Relaxed surfaces of PBH4 (Pmn21)

Miller indices refer to the conventional cell with roughly a = 3.2 Å, b = 7.5 Å, c = 5.2 Å. A slab's termination, or an adsorbate's site, needn't be the most stable one. Unless it was free, the lattice is the bulk crystal's, which may come from another functional.

A (010) slab (4 B, 16 H and 4 P atoms), relaxed in r2SCAN+rVV10:
24
Lattice="3.2341 0 0 0 5.0835 0 0 0 28.3376" pbc="T T F"
H 0 4.795 6.795
P 0 4.755 8.209
H 0 3.359 8.394
H 1.617 1.63 8.552
B 1.617 0.47 8.887
H 1.617 0.33 10.083
H 0 2.791 10.659
B 0 3.019 11.841
H 0 4.202 12.084
H 1.617 0.859 12.433
P 1.617 2.262 12.566
H 1.617 2.353 13.978
H 0 4.895 14.359
P 0 4.804 15.772
H 0 3.401 15.904
H 1.617 1.66 16.254
B 1.617 0.478 16.497
H 1.617 0.25 17.678
H 0 2.872 18.255
B 0 3.012 19.45
H 0 4.172 19.786
H 1.617 0.817 19.943
P 1.617 2.213 20.128
H 1.617 2.253 21.542

A (031) slab (10 B, 40 H and 10 P atoms), relaxed in r2SCAN+rVV10 with the first 28 atoms held:
60
Lattice="3.2341 0 0 0 17.0105 0 0 0 27.8088" pbc="T T F"
H 0 10.275 11.324
H 0 16.392 11.781
H 1.617 3.851 11.852
H 1.617 12.785 11.981
H 1.617 7.75 12.058
P 0 0.698 12.286
B 0 9.952 12.482
P 1.617 8.95 12.797
H 0 10.901 13.228
B 1.617 1.056 13.273
H 0 5.964 13.313
H 1.617 2.225 13.574
H 0 14.832 13.576
H 0 3.939 14.033
H 1.617 8.409 14.104
H 1.617 0.332 14.233
H 1.617 12.308 14.31
P 0 5.255 14.538
B 0 14.509 14.734
P 1.617 13.508 15.049
B 1.617 5.614 15.524
H 0 15.459 15.48
H 0 10.522 15.565
H 0 2.379 15.828
H 1.617 6.783 15.826
H 1.617 12.966 16.356
H 1.617 4.89 16.485
H 1.617 16.865 16.562
H 0 1.118 6.747
H 1.617 15.635 7.512
B 0 0.817 7.912
P 1.617 16.837 8.253
H 0 1.78 8.637
H 0 13.835 8.805
H 0 5.686 9.039
H 0 11.813 9.509
H 1.617 16.285 9.555
H 1.617 3.199 9.806
P 0 13.123 10.029
B 0 5.391 10.207
P 1.617 4.398 10.549
H 0 6.361 10.925
B 1.617 13.489 11.007
H 0 1.401 11.055
H 1.617 14.662 11.287
H 0 8.505 16.302
P 0 9.825 16.799
B 0 2.053 16.988
P 1.617 1.055 17.306
H 0 2.992 17.743
B 1.617 10.181 17.783
H 0 15.115 17.89
H 1.617 11.349 18.085
H 1.617 0.514 18.61
H 0 13.099 18.617
H 1.617 9.458 18.743
P 0 14.417 19.123
B 1.617 14.765 20.108
H 1.617 15.928 20.422
H 1.617 14.028 21.059

A (021) slab (8 B, 32 H and 8 P atoms), relaxed in r2SCAN+rVV10 with the first 17 atoms held:
48
Lattice="3.2341 0 0 0 12.655 0 0 0 26.8413" pbc="T T F"
B 0 6.043 10.93
H 0 12.505 11.386
H 0 6.845 11.832
P 0 1.056 12.116
H 1.617 4.236 12.251
H 0 10.651 12.874
H 1.617 8.036 13.147
B 1.617 1.233 13.151
H 1.617 2.33 13.655
H 1.617 0.35 13.967
B 0 10.127 13.957
H 0 6.056 14.064
P 1.617 9.086 14.088
H 0 3.934 14.413
H 0 10.929 14.859
P 0 5.14 15.143
H 1.617 8.32 15.278
H 0 2.424 6.679
H 1.617 12.516 7.145
B 0 1.989 7.803
H 0 10.509 7.932
P 1.617 0.964 8.026
H 0 8.399 8.293
H 0 2.861 8.635
P 0 9.605 9.023
H 1.617 0.26 9.251
H 0 6.564 9.841
B 1.617 9.801 10.048
H 1.617 3.962 10.121
H 1.617 10.908 10.525
H 1.617 8.939 10.884
H 0 1.966 11.029
P 1.617 5.005 11.07
H 0 2.031 15.834
B 1.617 5.34 16.169
H 1.617 12.098 16.34
H 1.617 6.459 16.622
B 0 1.597 16.959
H 1.617 4.495 17.02
P 1.617 0.574 17.186
H 0 10.125 17.158
H 0 8.022 17.572
H 0 2.459 17.799
P 0 9.249 18.271
H 1.617 12.571 18.435
B 1.617 9.446 19.298
H 1.617 10.549 19.781
H 1.617 8.574 20.127

A (011) slab (6 B, 24 H and 6 P atoms), relaxed in r2SCAN+rVV10 with the first 12 atoms held:
36
Lattice="3.2341 0 0 0 9.0898 0 0 0 25.0342" pbc="T T F"
H 0 0.741 11.034
H 1.617 5.03 11.207
H 0 2.857 11.412
H 0 7.587 11.82
P 0 1.634 12.124
P 1.617 5.706 12.443
B 0 6.732 12.666
B 1.617 1.457 13.159
H 1.617 4.588 13.31
H 1.617 0.352 13.635
H 0 7.187 13.784
H 1.617 2.323 14
H 0 6.635 6.838
H 0 8.778 6.795
H 0 4.218 6.894
H 1.617 1.658 7.443
P 0 7.721 7.736
B 0 3.813 8.031
P 1.617 2.795 8.28
H 0 4.7 8.849
B 1.617 7.756 8.781
H 1.617 8.772 9.429
H 1.617 2.144 9.53
H 1.617 6.773 9.473
H 0 3.549 15.487
H 0 5.681 15.714
H 1.617 7.736 15.682
H 0 1.265 15.84
P 0 4.514 16.518
B 0 0.569 16.822
P 1.617 8.614 16.789
B 1.617 4.415 17.557
H 0 1.199 17.848
H 1.617 7.656 17.824
H 1.617 3.353 18.117
H 1.617 5.347 18.321

A (012) slab (10 B, 40 H and 10 P atoms), relaxed in r2SCAN+rVV10 with the first 24 atoms held:
60
Lattice="3.2341 0 0 0 15.9052 0 0 0 27.6337" pbc="T T F"
H 0 3.014 11.637
H 1.617 9.09 11.633
H 0 0.642 11.8
P 1.617 14.569 11.903
H 1.617 13.26 12.443
B 0 15.499 12.39
H 1.617 10.894 12.507
H 0 4.954 12.562
P 0 3.586 12.925
H 1.617 7.104 12.94
H 0 15.641 13.588
B 1.617 3.141 13.876
H 1.617 1.95 14.041
H 0 11.779 14.045
H 0 9.407 14.209
P 1.617 7.428 14.311
B 0 8.358 14.798
H 1.617 3.753 14.916
H 1.617 6.12 14.851
H 0 13.719 14.97
P 0 12.351 15.333
H 1.617 15.869 15.348
H 0 8.501 15.997
B 1.617 11.906 16.284
H 0 1.478 6.612
H 0 3.307 7.721
P 0 1.914 7.957
H 1.617 5.205 8.198
B 1.617 1.371 8.848
H 1.617 0.166 8.882
H 0 7.668 9.014
H 0 10.21 9.226
P 1.617 5.748 9.504
B 0 6.751 9.798
H 1.617 1.866 9.945
H 1.617 4.539 10.235
H 0 12.115 10.198
P 0 10.742 10.535
H 1.617 14.239 10.529
H 0 7.115 10.945
B 1.617 10.281 11.47
H 1.617 10.715 16.449
H 0 2.316 16.522
H 0 4.756 16.605
P 1.617 0.339 16.713
B 0 1.288 17.149
H 1.617 12.528 17.313
H 1.617 14.956 17.293
H 0 6.656 17.591
P 0 5.28 17.919
H 1.617 8.752 17.95
H 0 1.462 18.339
B 1.617 4.801 18.845
H 1.617 3.607 18.977
H 0 11.141 19.073
P 1.617 9.167 19.301
B 0 10.125 19.718
H 1.617 5.392 19.895
H 1.617 7.893 19.912
H 0 10.32 20.906

A (001) slab (6 B, 24 H and 6 P atoms), relaxed in r2SCAN+rVV10 with the first 17 atoms held:
36
Lattice="3.2341 0 0 0 7.5355 0 0 0 29.6921" pbc="T T F"
H 0 7.274 11.3
B 0 6.092 11.524
H 0 2.038 11.903
H 0 5.844 12.705
P 0 2.169 13.307
H 0 3.581 13.4
H 1.617 0.261 13.842
B 1.617 1.443 14.066
H 1.617 5.497 14.445
H 1.617 1.691 15.247
P 1.617 5.366 15.849
H 1.617 3.954 15.942
H 0 7.274 16.384
B 0 6.092 16.607
H 0 2.038 16.987
H 0 5.844 17.789
H 0 3.581 18.484
H 0 2.602 6.808
H 1.617 0.197 7.909
P 0 2.171 8.155
B 1.617 1.209 8.565
H 0 3.436 8.78
H 1.617 5.464 9.375
H 1.617 1.001 9.752
P 1.617 5.359 10.786
H 1.617 3.948 10.893
P 0 2.167 18.397
H 1.617 0.249 18.883
B 1.617 1.427 19.132
H 1.617 5.357 19.685
H 1.617 1.656 20.312
P 1.617 5.344 21.1
H 1.617 3.944 21.294
H 0 7.293 21.48
B 0 6.13 21.787
H 0 5.953 22.977
